Relaxed crystal structures

SrMo2O4(AsO4)2 (P21/c), relaxed in r2SCAN:
{"group": "P2_1/c", "cell": {"a": 6.581, "b": 6.876, "c": 10.543, "beta": 91.63}, "sites": [["Sr", "2a", 0, 0, 0], ["Mo", "4e", 0.2517, 0.0454, 0.6647], ["As", "4e", 0.2428, 0.041, 0.3454], ["O", "4e", 0.0477, 0.6198, 0.8405], ["O", "4e", 0.2125, 0.6787, 0.0963], ["O", "4e", 0.2243, 0.185, 0.4728], ["O", "4e", 0.2432, 0.1474, 0.2016], ["O", "4e", 0.2575, 0.5102, 0.3222], ["O", "4e", 0.4615, 0.5899, 0.8603]]}

Sr7O(AsO4)4 (R-3m), relaxed in r2SCAN:
{"group": "R-3m", "cell": {"a": 7.471, "c": 27.483}, "sites": [["Sr", "3a", 0, 0, 0], ["Sr", "18h", 0.5, 0.5, 0.0998], ["As", "6c", 0, 0, 0.1238], ["As", "6c", 0, 0, 0.3449], ["O", "3b", 0, 0, 0.5], ["O", "6c", 0, 0, 0.1851], ["O", "6c", 0, 0, 0.2837], ["O", "18h", 0.8779, 0.1221, 0.103], ["O", "18h", 0.2124, 0.7876, 0.0359]]}

Sr10O(AsO4)6 (P-6), relaxed in r2SCAN:
{"group": "P-6", "cell": {"a": 10.079, "c": 7.409}, "sites": [["Sr", "2h", "1/3", "2/3", 0.2447], ["Sr", "2i", "2/3", "1/3", 0.247], ["Sr", "3j", 0.2271, 0.9952, 0], ["Sr", "3k", 0.7346, 0.0127, 0.5], ["As", "3j", 0.4103, 0.3773, 0], ["As", "3k", 0.6108, 0.6426, 0.5], ["O", "3j", 0.3314, 0.4908, 0], ["O", "3k", 0.6765, 0.5176, 0.5], ["O", "3j", 0.6039, 0.4767, 0], ["O", "3k", 0.4158, 0.5446, 0.5], ["O", "6l", 0.3578, 0.2649, 0.1859], ["O", "6l", 0.6711, 0.7614, 0.3204], ["O", "1a", 0, 0, 0]]}

Sr3As2O6 (R-3m), relaxed in r2SCAN:
{"group": "R-3m", "cell": {"a": 5.633, "c": 19.059}, "sites": [["Sr", "3a", 0, 0, 0], ["Sr", "6c", 0, 0, 0.1997], ["As", "6c", 0, 0, 0.3918], ["O", "18h", 0.162, 0.838, 0.5692]]}

Sr3As2O6 (R-3c), relaxed in r2SCAN:
{"group": "R-3c", "cell": {"a": 5.65, "c": 38.152}, "sites": [["Sr", "6a", 0, 0, 0.25], ["Sr", "12c", 0, 0, 0.1512], ["As", "12c", 0, 0, 0.0547], ["O", "36f", 0.0162, 0.4384, 0.1312]]}
